Relaxed point defects in YTaO4 (P2/c)

Each is one defect in a periodic cell, named by the atoms that it adds and removes. Nearby atoms may have rearranged, and its site needn't be the most stable one. Unless it was free, the lattice is the bulk crystal's, which may come from another functional.

Hf in place of one Ta atom (HfO96Ta23Y24, charge -1), relaxed in r2SCAN:
144
Lattice="-6.3083 0 10.5438 -4.5188 10.9189 -5.2707 -4.5188 -10.9189 -5.2707" pbc="T T T"
O -7.966 -2.386 -7.949
O -7.998 3.023 -7.906
O -8.103 0.426 -7.377
Ta -6.937 -3.789 -6.593
Y -9.484 -1.278 -6.588
Ta -6.935 1.677 -6.595
O -5.781 -5.012 -5.799
O -10.861 0.449 -5.792
O -5.747 0.451 -5.785
O -5.749 5.92 -5.761
O -8.266 -3.075 -5.308
O -8.258 2.375 -5.282
O -5.908 -7.845 -5.235
O -5.9 -2.385 -5.241
O -5.898 3.077 -5.221
O -5.889 8.538 -5.231
O -8.414 -0.464 -4.742
O -8.412 4.999 -4.746
Ta -7.232 -7.13 -3.953
Y -9.783 -4.185 -3.952
Y -4.655 -4.211 -3.977
Ta -7.222 -1.671 -3.952
Y -9.783 1.271 -3.952
Y -4.67 1.278 -3.959
Y -4.644 -9.626 -3.942
Ta -7.228 3.79 -3.944
Y -4.668 6.736 -3.95
O -11.152 -0.464 -3.162
O -6.041 -0.458 -3.151
O -6.041 10.463 -3.155
O -6.056 -5.921 -3.148
O -6.046 5.005 -3.146
O -8.557 -2.389 -2.672
O -3.441 -2.391 -2.678
O -8.556 3.066 -2.66
O -3.444 3.077 -2.672
O -6.208 -8.545 -2.606
O -11.3 -3.075 -2.597
O -6.193 -3.077 -2.598
O -11.307 2.376 -2.623
O -6.188 2.381 -2.592
O -6.193 7.843 -2.596
O -8.706 -5.007 -2.116
O -3.583 -5.019 -2.114
O -8.704 0.448 -2.113
O -3.593 0.451 -2.114
O -8.708 5.911 -2.115
O -3.604 5.914 -2.114
Ta -7.528 -9.26 -1.32
Y -4.955 -6.756 -1.325
Ta -7.519 -3.798 -1.319
Ta -2.4 -3.803 -1.322
Y -10.082 -1.278 -1.317
Y -4.96 -1.286 -1.32
Ta -12.631 1.677 -1.309
Ta -7.519 1.659 -1.314
Ta -2.406 1.663 -1.318
Y -10.092 4.163 -1.309
Y -4.966 4.178 -1.317
Ta -7.528 7.121 -1.315
O -11.443 -5.004 -0.52
O -6.339 -5.007 -0.518
O -11.463 0.427 -0.527
O -6.337 0.444 -0.518
O -1.226 0.455 -0.516
O -6.34 5.912 -0.518
O -8.859 -8.538 -0.042
O -6.491 -7.852 0.026
O -8.854 -3.076 -0.038
O -3.735 -3.082 -0.041
O -11.6 -2.386 0.044
O -6.488 -2.389 0.04
O -8.839 2.373 -0.028
O -3.747 2.378 -0.039
O -11.568 3.024 0
O -6.481 3.067 0.039
O -8.853 7.841 -0.036
O -6.49 8.53 0.038
O -9.001 -5.914 0.511
O -14.12 -0.454 0.525
O -9.005 -0.456 0.521
O -3.89 -0.461 0.521
O -8.991 4.998 0.514
O -3.9 5.001 0.522
Ta -7.818 -7.129 1.31
Y -10.379 -4.183 1.317
Y -5.264 -4.19 1.319
Ta -12.937 -1.665 1.32
Ta -7.827 -1.669 1.319
Ta -2.701 -1.669 1.319
Y -10.403 1.292 1.309
Y -5.264 1.27 1.318
Hf -12.937 3.825 1.319
Ta -7.815 3.789 1.319
Y -10.392 6.708 1.344
Ta -7.825 9.248 1.318
O -11.755 -5.909 2.112
O -6.636 -5.92 2.113
O -11.753 -0.455 2.115
O -6.638 -0.461 2.116
O -6.629 5.001 2.115
O -11.681 5.068 2.165
O -9.149 -7.842 2.587
O -9.158 -2.381 2.597
O -4.041 -2.389 2.598
O -9.139 3.074 2.601
O -4.048 3.066 2.597
O -9.147 8.534 2.608
O -11.906 -3.073 2.674
O -6.793 -3.082 2.679
O -11.881 2.383 2.71
O -6.781 2.378 2.676
O -9.297 -5 3.127
O -9.3 -10.467 3.152
O -4.192 0.443 3.155
O -9.302 0.455 3.153
O -9.266 5.907 3.165
Y -10.689 4.192 3.936
Y -10.666 -6.727 3.975
Ta -8.128 -3.805 3.96
Y -10.68 -1.264 3.957
Y -5.568 -1.286 3.958
Ta -8.122 1.663 3.955
Y -5.562 4.178 3.953
Ta -8.11 7.13 3.96
Y -10.675 9.655 3.953
O -6.946 -5.019 4.752
O -6.935 0.451 4.751
O -9.475 -8.534 5.199
O -9.456 -3.049 5.222
O -9.445 2.377 5.241
O -9.449 7.846 5.237
O -7.087 -2.391 5.315
O -7.084 3.077 5.309
O -9.672 -5.85 5.745
O -4.487 -0.458 5.788
O -9.6 -0.447 5.797
O -9.599 5.01 5.798
Ta -8.418 -1.664 6.59
Y -5.858 1.278 6.596
Ta -8.418 3.796 6.59
O -7.236 -0.447 7.384
O -7.391 2.377 7.94
O -7.38 -3.049 7.959

Hf in place of one Ta atom (HfO96Ta23Y24, charge +1), loosely relaxed in r2SCAN:
144
Lattice="-6.3083 0 10.5438 -4.5188 10.9189 -5.2707 -4.5188 -10.9189 -5.2707" pbc="T T T"
O -7.98 -2.372 -7.966
O -8.17 2.942 -7.853
O -8.101 0.387 -7.369
Ta -6.959 -3.755 -6.599
Y -9.488 -1.263 -6.567
Ta -6.973 1.632 -6.517
O -5.675 5.875 -5.882
O -5.807 -4.994 -5.808
O -5.769 0.431 -5.732
O -10.876 0.465 -5.75
O -8.278 -3.036 -5.31
O -5.899 8.483 -5.259
O -5.845 -7.86 -5.201
O -5.906 -2.377 -5.221
O -8.277 2.384 -5.231
O -5.896 3.06 -5.158
O -8.375 5.034 -4.792
O -8.431 -0.421 -4.713
Y -4.696 -4.178 -4.002
Y -4.658 6.736 -3.967
Y -4.683 -9.669 -3.901
Ta -7.212 -7.126 -3.934
Y -9.774 -4.159 -3.933
Ta -7.233 -1.637 -3.941
Y -9.808 1.312 -3.897
Y -4.682 1.289 -3.917
Ta -7.23 3.813 -3.923
O -6.036 5.035 -3.156
O -6.047 10.453 -3.16
O -6.014 -5.925 -3.129
O -11.226 -0.365 -3.07
O -6.051 -0.438 -3.126
O -3.448 -2.468 -2.681
O -8.564 -2.348 -2.654
O -6.246 -8.561 -2.575
O -6.198 -3.063 -2.595
O -11.311 -3.027 -2.6
O -8.569 3.112 -2.641
O -3.442 3.081 -2.649
O -6.184 7.854 -2.602
O -6.203 2.415 -2.55
O -11.327 2.5 -2.436
O -3.288 -5.242 -2.32
O -8.701 -4.976 -2.099
O -3.582 0.449 -2.095
O -8.723 0.492 -2.085
O -8.677 5.933 -2.138
O -3.609 5.934 -2.119
Ta -2.394 -3.846 -1.355
Ta -12.733 1.621 -1.368
Ta -7.559 -9.259 -1.286
Y -5.021 -6.768 -1.254
Ta -7.529 -3.758 -1.307
Y -4.971 -1.282 -1.321
Y -10.075 -1.214 -1.278
Ta -7.539 1.7 -1.277
Ta -2.399 1.662 -1.299
Y -4.957 4.206 -1.304
Y -10.03 4.288 -1.299
Ta -7.495 7.142 -1.321
O -11.454 -4.961 -0.516
O -6.332 -4.976 -0.524
O -1.212 0.444 -0.508
O -6.354 0.475 -0.502
O -6.306 5.949 -0.518
O -11.436 0.675 -0.428
O -3.744 -3.124 -0.103
O -8.843 7.908 -0.078
O -8.874 -8.508 -0.014
O -8.868 -3.02 -0.037
O -6.491 -2.355 0.04
O -11.62 -2.309 0.032
O -8.883 2.447 -0.01
O -3.716 2.39 -0.016
O -6.51 -7.845 0.109
O -6.485 3.097 0.067
O -6.487 8.566 0.058
O -8.999 -5.881 0.526
O -3.889 -0.471 0.513
O -14.1 -0.405 0.487
O -3.875 5.01 0.542
O -8.881 5.108 0.493
O -9.022 -0.395 0.559
O -11.296 3.69 0.714
Y -5.266 -4.156 1.311
Y -10.385 -4.131 1.311
Ta -2.699 -1.678 1.297
Ta -12.941 -1.621 1.332
Ta -7.826 -1.622 1.321
Y -5.261 1.293 1.324
Ta -7.804 3.831 1.334
Y -10.288 6.818 1.256
Ta -7.812 9.303 1.323
Ta -7.844 -7.085 1.357
Y -10.39 1.359 1.448
Hf -13.246 3.94 1.516
O -11.349 4.746 1.774
O -11.76 -5.884 2.101
O -6.625 -5.88 2.11
O -11.765 -0.411 2.14
O -6.646 -0.414 2.126
O -6.619 5.034 2.139
O -9.197 -7.87 2.598
O -4.034 -2.384 2.563
O -9.159 -2.348 2.597
O -9.13 3.093 2.629
O -4.047 3.099 2.619
O -9.162 8.554 2.569
O -11.913 -3.038 2.675
O -6.793 -3.032 2.657
O -6.772 2.406 2.693
O -11.988 2.441 2.827
O -9.348 -10.514 3.125
O -9.275 -4.988 3.097
O -9.311 0.479 3.204
O -4.196 0.454 3.155
O -9.311 5.94 3.158
Y -10.708 -6.675 3.923
Ta -8.131 -3.759 3.93
Y -5.56 -1.267 3.939
Ta -8.123 7.152 3.946
Y -10.688 -1.259 3.976
Ta -8.097 1.687 3.969
Y -10.632 4.119 4.018
Y -5.554 4.207 3.965
Y -10.696 9.613 3.965
O -6.884 -4.913 4.704
O -6.938 0.454 4.758
O -9.469 -3.036 5.205
O -9.452 7.872 5.227
O -9.202 -8.429 5.313
O -7.095 -2.347 5.299
O -9.454 2.401 5.25
O -7.09 3.08 5.323
O -9.715 -5.792 5.658
O -9.616 -0.446 5.829
O -4.486 -0.421 5.785
O -9.593 5.014 5.807
Ta -8.437 -1.679 6.582
Y -5.899 1.277 6.566
Ta -8.42 3.797 6.613
O -7.251 -0.486 7.407
O -7.382 -3.152 7.905
O -7.39 2.389 7.954

Hf in place of one Ta atom (HfO96Ta23Y24, atomic moments summing to 0.9 μB), relaxed in r2SCAN:
144
Lattice="-6.3083 0 10.5438 -4.5188 10.9189 -5.2707 -4.5188 -10.9189 -5.2707" pbc="T T T"
O -7.966 -2.39 -7.951
O -8.003 3.017 -7.928
O -8.102 0.424 -7.379
Ta -6.938 -3.79 -6.593
Y -9.485 -1.28 -6.589
Ta -6.936 1.67 -6.594
O -5.774 -5.011 -5.799
O -10.86 0.448 -5.793
O -5.747 0.451 -5.788
O -5.742 5.904 -5.785
O -8.265 -3.075 -5.307
O -8.258 2.378 -5.291
O -5.904 -7.848 -5.238
O -5.9 -2.386 -5.234
O -5.896 3.072 -5.22
O -5.89 8.526 -5.237
O -8.406 5.002 -4.76
O -8.416 -0.46 -4.744
Ta -7.231 -7.131 -3.955
Y -9.782 -4.188 -3.953
Y -4.685 -4.178 -3.972
Ta -7.229 -1.667 -3.95
Y -9.783 1.27 -3.953
Y -4.672 1.273 -3.954
Y -4.663 6.736 -3.952
Y -4.651 -9.636 -3.945
Ta -7.228 3.789 -3.948
O -6.043 -5.92 -3.158
O -11.15 -0.46 -3.161
O -6.043 -0.458 -3.152
O -6.046 5.007 -3.155
O -6.043 10.458 -3.159
O -8.557 -2.392 -2.669
O -3.44 -2.402 -2.679
O -8.558 3.068 -2.665
O -3.444 3.07 -2.672
O -6.204 -8.543 -2.605
O -11.3 -3.075 -2.598
O -6.194 -3.075 -2.592
O -11.308 2.378 -2.614
O -6.191 2.383 -2.593
O -6.192 7.84 -2.6
O -3.551 -5.044 -2.152
O -8.702 -5.013 -2.115
O -8.705 0.447 -2.112
O -3.592 0.443 -2.116
O -8.712 5.905 -2.112
O -3.603 5.913 -2.116
Ta -7.528 -9.261 -1.321
Y -4.96 -6.762 -1.326
Ta -7.521 -3.8 -1.314
Ta -2.397 -3.805 -1.329
Y -10.081 -1.28 -1.316
Y -4.966 -1.286 -1.32
Ta -12.629 1.671 -1.311
Ta -7.519 1.658 -1.314
Ta -2.41 1.656 -1.318
Y -10.087 4.157 -1.309
Y -4.966 4.177 -1.319
Ta -7.525 7.118 -1.321
O -11.444 -5.006 -0.518
O -6.334 -5.013 -0.523
O -11.463 0.425 -0.526
O -6.339 0.442 -0.518
O -1.226 0.45 -0.519
O -6.344 5.906 -0.52
O -3.733 -3.094 -0.057
O -8.856 -8.536 -0.042
O -6.489 -7.851 0.031
O -8.854 -3.079 -0.035
O -11.599 -2.39 0.045
O -6.485 -2.397 0.048
O -8.843 2.376 -0.03
O -3.744 2.376 -0.038
O -11.565 3.019 0.023
O -6.483 3.066 0.04
O -8.852 7.844 -0.043
O -6.489 8.526 0.035
O -9.001 -5.912 0.52
O -9.004 -0.461 0.524
O -3.89 -0.468 0.518
O -14.116 -0.45 0.523
O -9.004 4.999 0.523
O -3.896 4.999 0.521
Ta -7.818 -7.129 1.313
Y -10.383 -4.183 1.318
Y -5.264 -4.195 1.318
Ta -12.936 -1.666 1.319
Ta -7.826 -1.673 1.321
Ta -2.701 -1.674 1.315
Y -10.396 1.283 1.311
Y -5.264 1.266 1.318
Hf -12.939 3.798 1.319
Ta -7.816 3.788 1.32
Y -10.361 6.741 1.338
Ta -7.817 9.252 1.316
O -11.756 -5.915 2.11
O -6.641 -5.916 2.125
O -6.637 -0.467 2.119
O -11.756 -0.45 2.116
O -6.632 5 2.116
O -11.695 5.085 2.172
O -9.15 -7.847 2.586
O -9.156 -2.392 2.602
O -4.042 -2.397 2.589
O -9.143 3.071 2.604
O -4.045 3.065 2.596
O -9.147 8.532 2.6
O -11.906 -3.072 2.675
O -6.795 -3.093 2.694
O -11.888 2.403 2.709
O -6.784 2.377 2.673
O -9.299 -10.467 3.154
O -9.304 -5.015 3.151
O -4.188 0.441 3.154
O -9.303 0.45 3.155
O -9.273 5.907 3.165
Y -10.689 -6.746 3.947
Ta -8.13 -3.805 3.966
Y -10.684 -1.267 3.954
Y -5.562 -1.285 3.956
Ta -8.118 1.656 3.954
Y -10.665 4.173 3.963
Y -5.561 4.177 3.954
Ta -8.108 7.129 3.959
Y -10.67 9.652 3.956
O -6.975 -5.042 4.788
O -6.935 0.443 4.752
O -9.469 -8.515 5.199
O -9.461 -3.059 5.226
O -9.447 2.375 5.239
O -9.449 7.847 5.235
O -7.088 -2.401 5.315
O -7.084 3.07 5.308
O -9.661 -5.833 5.737
O -9.6 -0.455 5.795
O -4.484 -0.458 5.788
O -9.598 5.004 5.8
Ta -8.418 -1.667 6.59
Y -5.855 1.273 6.591
Ta -8.417 3.785 6.59
O -7.234 -0.455 7.385
O -7.388 2.375 7.941
O -7.374 -3.06 7.955

Mo in place of one Ta atom (MoO48Ta11Y12, charge -1, atomic moments summing to 1.9 μB), relaxed in r2SCAN:
72
Lattice="5.7118 -5.4594 -5.2723 5.7118 5.4594 -5.2723 3.9223 0 10.5422" pbc="T T T"
O 9.909 -0.46 -8.442
Y 10.965 -1.291 -6.592
Ta 8.412 1.657 -6.585
O 9.622 0.453 -5.82
O 7.049 -3.072 -5.357
O 7.077 2.419 -5.328
O 9.463 -2.43 -5.239
O 12.052 -0.465 -4.753
O 6.927 -0.384 -4.774
Mo 8.12 -1.675 -3.954
Y 5.588 1.248 -3.966
Ta 8.12 3.797 -3.954
Y 5.59 -4.163 -3.942
Y 10.651 1.248 -3.943
O 4.189 -0.465 -3.156
O 9.314 -0.384 -3.135
O 6.777 -2.431 -2.67
O 6.79 3.061 -2.684
O 4.027 -3.081 -2.595
O 9.192 -3.071 -2.551
O 4.042 2.382 -2.606
O 9.164 2.42 -2.581
O 6.648 -5.026 -2.107
O 6.618 0.453 -2.089
O 11.764 0.455 -2.112
Y 10.341 -1.272 -1.362
Ta 7.822 -3.783 -1.321
Y 5.276 -1.291 -1.317
Ta 2.707 1.677 -1.316
Ta 7.828 1.657 -1.325
O 3.88 0.434 -0.529
O 8.996 0.454 -0.501
O 14.132 0.463 -0.518
O 6.488 -3.078 -0.03
O 3.739 -2.397 0.047
O 8.853 -2.382 0.048
O 6.502 2.377 -0.04
O 11.604 2.374 -0.028
O 8.86 3.074 0.033
O 6.332 -0.461 0.533
O 11.451 -0.463 0.506
O 1.227 -0.443 0.529
Ta 7.523 -1.666 1.332
Ta 12.64 -1.666 1.303
Y 4.937 1.296 1.306
Y 10.081 1.269 1.317
Ta 7.529 3.79 1.315
O 8.712 -0.463 2.128
O 3.591 -0.443 2.107
O 8.714 4.999 2.113
O 6.195 -2.374 2.62
O 11.309 -2.383 2.585
O 6.201 3.083 2.598
O 11.302 3.072 2.599
O 8.551 -3.093 2.665
O 8.56 2.376 2.662
O 11.166 0.453 3.134
O 6.03 0.463 3.151
Ta 7.221 1.667 3.947
Ta 7.23 -3.792 3.958
Y 4.663 -1.268 3.95
Y 9.823 -1.272 3.995
Y 9.79 4.191 3.955
O 8.398 0.455 4.745
O 3.297 0.453 4.755
O 5.901 2.365 5.242
O 8.249 -2.376 5.307
O 8.255 3.087 5.285
O 5.738 -0.46 5.793
Ta 6.922 -1.669 6.592
Y 4.369 1.282 6.589
O 5.442 0.453 8.424

Mo in place of one Ta atom (MoO48Ta11Y12, charge -3), loosely relaxed in r2SCAN:
72
Lattice="5.7118 -5.4594 -5.2723 5.7118 5.4594 -5.2723 3.9223 0 10.5422" pbc="T T T"
O 9.888 -0.425 -8.461
Y 10.994 -1.292 -6.662
Ta 8.395 1.666 -6.605
O 9.619 0.45 -5.886
O 6.632 -3.13 -5.478
O 7.078 2.395 -5.318
O 9.794 -2.362 -5.194
O 6.922 -0.472 -4.774
O 12.09 -0.49 -4.774
Mo 8.088 -1.907 -4.237
Y 10.6 1.143 -3.962
Ta 8.144 3.78 -3.958
Y 5.593 -4.162 -3.889
Y 5.559 1.255 -3.947
O 4.217 -0.47 -3.184
O 9.318 -0.502 -3.236
O 6.792 -2.477 -2.668
O 6.81 3.035 -2.692
O 4.009 -3.054 -2.611
O 9.211 -3.117 -2.565
O 9.175 2.389 -2.604
O 4.032 2.451 -2.601
O 6.685 -5.06 -2.098
O 6.6 0.458 -2.091
O 11.724 0.464 -2.118
Y 10.285 -1.284 -1.447
Ta 7.835 -3.771 -1.326
Y 5.27 -1.274 -1.334
Ta 7.841 1.633 -1.338
Ta 2.681 1.88 -1.064
O 3.864 0.442 -0.505
O 9.003 0.435 -0.521
O 14.08 0.482 -0.505
O 6.477 -3.11 -0.013
O 3.739 -2.415 0.029
O 8.835 -2.362 0.014
O 6.594 2.311 0.004
O 11.555 2.35 -0.004
O 8.889 3.083 0.005
O 6.319 -0.488 0.522
O 11.422 -0.499 0.504
O 1.222 -0.46 0.577
Ta 7.503 -1.701 1.322
Ta 12.64 -1.686 1.31
Y 10.074 1.232 1.308
Y 4.919 1.285 1.277
Ta 7.555 3.775 1.306
O 3.602 -0.474 2.123
O 8.69 -0.485 2.104
O 8.734 4.986 2.116
O 8.504 -3.129 2.629
O 11.289 -2.36 2.596
O 6.179 -2.349 2.645
O 8.565 2.348 2.627
O 6.237 3.114 2.625
O 11.279 3.062 2.603
O 11.146 0.457 3.137
O 6.038 0.479 3.156
Ta 7.227 1.688 3.941
Ta 7.191 -3.783 3.962
Y 9.801 -1.285 3.989
Y 4.662 -1.249 3.959
Y 9.84 4.281 3.955
O 8.41 0.487 4.746
O 3.32 0.476 4.772
O 8.111 -2.288 5.23
O 5.925 2.337 5.272
O 8.269 3.114 5.268
O 5.721 -0.45 5.791
Ta 6.897 -1.643 6.6
Y 4.436 1.279 6.683
O 5.466 0.48 8.479

Mo in place of one Ta atom (MoO48Ta11Y12, charge -2, atomic moments summing to 2.8 μB), loosely relaxed in r2SCAN:
72
Lattice="5.7118 -5.4594 -5.2723 5.7118 5.4594 -5.2723 3.9223 0 10.5422" pbc="T T T"
O 9.916 -0.46 -8.456
Y 10.967 -1.299 -6.61
Ta 8.404 1.648 -6.579
O 9.628 0.456 -5.832
O 7.056 -3.093 -5.359
O 9.523 -2.437 -5.348
O 7.067 2.437 -5.337
O 12.055 -0.475 -4.759
O 6.875 -0.378 -4.798
Mo 8.12 -1.727 -3.954
Y 5.607 1.217 -3.985
Ta 8.12 3.796 -3.954
Y 5.608 -4.144 -3.921
Y 10.633 1.217 -3.924
O 4.186 -0.475 -3.15
O 9.366 -0.378 -3.111
O 4.041 2.365 -2.675
O 6.795 3.05 -2.691
O 4.003 -3.092 -2.6
O 6.717 -2.439 -2.561
O 9.174 2.437 -2.572
O 9.185 -3.092 -2.549
O 6.653 -5.039 -2.099
O 6.611 0.457 -2.077
O 11.788 0.457 -2.103
Y 10.321 -1.267 -1.381
Ta 7.793 -3.76 -1.313
Y 5.274 -1.299 -1.3
Ta 7.837 1.648 -1.331
Ta 2.736 1.699 -1.324
O 3.875 0.421 -0.536
O 8.995 0.455 -0.482
O 14.149 0.48 -0.508
O 6.488 -3.095 0.039
O 6.526 2.366 -0.035
O 11.606 2.369 -0.013
O 8.87 3.079 0.03
O 3.734 -2.409 0.054
O 8.846 -2.371 0.051
O 6.326 -0.46 0.547
O 11.448 -0.465 0.498
O 1.225 -0.44 0.54
Ta 7.518 -1.666 1.346
Ta 12.644 -1.667 1.288
Y 4.919 1.316 1.286
Y 10.081 1.266 1.317
Ta 7.533 3.789 1.31
O 8.715 -0.465 2.135
O 3.593 -0.44 2.096
O 8.716 4.998 2.114
O 11.316 -2.372 2.583
O 8.556 2.37 2.647
O 6.2 3.089 2.592
O 11.292 3.077 2.602
O 8.551 -3.1 2.662
O 6.206 -2.351 2.66
O 6.013 0.479 3.142
O 11.167 0.455 3.116
Ta 7.213 1.675 3.936
Ta 7.238 -3.784 3.969
Y 9.843 -1.267 4.014
Y 4.651 -1.247 3.95
Y 9.802 4.213 3.955
O 8.375 0.458 4.736
O 3.296 0.463 4.756
O 5.901 2.358 5.245
O 8.244 3.11 5.245
O 8.25 -2.368 5.313
O 5.735 -0.461 5.791
Ta 6.918 -1.67 6.596
Y 4.369 1.282 6.589
O 5.443 0.463 8.422

Mo in place of one Ta atom (MoO96Ta23Y24, charge +1), relaxed in r2SCAN:
144
Lattice="-6.3083 0 10.5438 -4.5188 10.9189 -5.2707 -4.5188 -10.9189 -5.2707" pbc="T T T"
O -7.921 3.119 -7.998
O -7.957 -2.382 -7.939
O -8.111 0.483 -7.398
Ta -6.921 -3.795 -6.583
Y -9.483 -1.267 -6.591
Ta -6.91 1.657 -6.583
O -5.712 -4.997 -5.783
O -5.744 0.449 -5.786
O -10.855 0.465 -5.789
O -5.741 5.904 -5.827
O -8.255 -3.067 -5.305
O -8.257 2.406 -5.338
O -5.882 -7.84 -5.235
O -5.891 -2.382 -5.22
O -5.885 3.072 -5.238
O -5.897 8.528 -5.239
O -8.407 -0.434 -4.756
O -8.406 5.019 -4.756
Y -4.682 -9.652 -3.968
Ta -7.218 -7.115 -3.954
Y -9.784 -4.176 -3.951
Ta -7.235 -1.652 -3.951
Y -9.784 1.294 -3.951
Ta -7.224 3.802 -3.962
Y -4.667 6.738 -3.958
Y -4.698 -4.135 -3.927
Y -4.668 1.276 -3.944
O -6.027 -5.899 -3.164
O -6.047 -0.444 -3.154
O -6.039 5.012 -3.167
O -6.042 10.472 -3.159
O -11.161 -0.434 -3.147
O -8.562 -2.376 -2.668
O -3.444 -2.374 -2.665
O -8.561 3.088 -2.684
O -3.442 3.072 -2.672
O -6.172 -8.515 -2.59
O -11.313 -3.066 -2.597
O -6.195 -3.061 -2.591
O -11.311 2.407 -2.565
O -6.198 2.395 -2.601
O -6.188 7.85 -2.602
O -8.708 -5 -2.112
O -3.594 -4.995 -2.133
O -8.712 0.465 -2.114
O -3.593 0.457 -2.114
O -8.707 5.919 -2.111
O -3.582 5.915 -2.116
Ta -7.517 -9.241 -1.316
Y -4.978 -6.71 -1.311
Ta -7.533 -3.786 -1.311
Ta -2.417 -3.785 -1.319
Y -10.085 -1.266 -1.312
Y -4.975 -1.265 -1.311
Ta -12.659 1.656 -1.32
Ta -7.531 1.678 -1.317
Ta -2.413 1.668 -1.316
Y -10.071 4.209 -1.322
Y -4.967 4.191 -1.319
Ta -7.516 7.133 -1.322
O -11.466 -5.004 -0.516
O -6.341 -4.999 -0.522
O -11.456 0.484 -0.504
O -6.346 0.468 -0.518
O -1.227 0.452 -0.525
O -6.34 5.919 -0.521
O -8.85 -8.524 -0.032
O -8.86 -3.069 -0.03
O -3.746 -3.066 -0.036
O -11.61 -2.382 0.036
O -6.495 -2.379 0.043
O -8.876 2.404 -0.043
O -3.734 2.395 -0.034
O -6.502 3.087 0.039
O -8.854 7.858 -0.042
O -6.487 8.542 0.036
O -6.488 -7.831 0.051
O -11.646 3.121 0.095
O -9.009 -5.907 0.534
O -14.12 -0.452 0.516
O -9.007 -0.447 0.526
O -3.89 -0.443 0.521
O -9.022 5.019 0.531
O -3.881 5.015 0.52
Ta -7.825 -7.117 1.33
Y -10.381 -4.181 1.326
Y -5.265 -4.172 1.319
Ta -12.938 -1.662 1.32
Ta -7.819 -1.659 1.324
Ta -2.71 -1.658 1.314
Y -10.366 1.267 1.336
Y -5.265 1.288 1.319
Mo -12.937 3.786 1.321
Ta -7.83 3.804 1.321
Y -10.35 6.784 1.295
Ta -7.813 9.267 1.318
O -11.754 -5.916 2.12
O -6.643 -5.899 2.124
O -11.755 -0.451 2.124
O -6.64 -0.442 2.118
O -11.831 4.944 2.081
O -6.649 5.016 2.119
O -9.164 -7.848 2.605
O -9.151 -2.391 2.607
O -4.035 -2.379 2.596
O -9.167 3.079 2.602
O -4.028 3.087 2.599
O -9.158 8.537 2.588
O -11.902 -3.073 2.678
O -6.784 -3.066 2.675
O -11.913 2.385 2.66
O -6.795 2.396 2.672
O -9.305 -10.47 3.153
O -9.308 -5.016 3.195
O -9.304 0.452 3.164
O -4.183 0.468 3.157
O -9.337 5.922 3.151
Y -10.699 -6.75 3.925
Y -5.555 -1.265 3.95
Ta -8.113 -3.785 3.957
Y -10.677 -1.286 3.957
Ta -8.117 1.668 3.954
Y -10.658 4.169 3.987
Y -5.562 4.191 3.956
Ta -8.128 7.124 3.951
Y -10.68 9.632 3.955
O -6.936 -4.995 4.772
O -6.936 0.457 4.752
O -9.458 2.395 5.232
O -9.454 7.845 5.234
O -9.443 -8.536 5.251
O -9.449 -3.099 5.254
O -7.086 -2.374 5.303
O -7.088 3.072 5.31
O -9.525 -5.977 5.831
O -9.603 -0.458 5.791
O -4.483 -0.444 5.792
O -9.602 5.003 5.791
Ta -8.419 -1.664 6.591
Y -5.861 1.276 6.582
Ta -8.419 3.787 6.591
O -7.234 -0.458 7.391
O -7.389 -3.099 7.929
O -7.38 2.394 7.95
